Relaxed crystal structures

KIO4 (I41/a), relaxed in HSE06:
{"group": "I4_1/a", "origin": 2, "cell": {"a": 5.818, "c": 12.697}, "sites": [["K", "4a", 0, 0.25, 0.125], ["I", "4b", 0, 0.25, 0.625], ["O", "16f", 0.1284, 0.0341, 0.7029]]}

LuPO4 (I41/a), relaxed in HSE06:
{"group": "I4_1/a", "origin": 2, "cell": {"a": 4.768, "c": 11.048}, "sites": [["Lu", "4a", 0, 0.25, 0.125], ["P", "4b", 0, 0.25, 0.625], ["O", "16f", 0.1287, 0.0072, 0.6991]]}
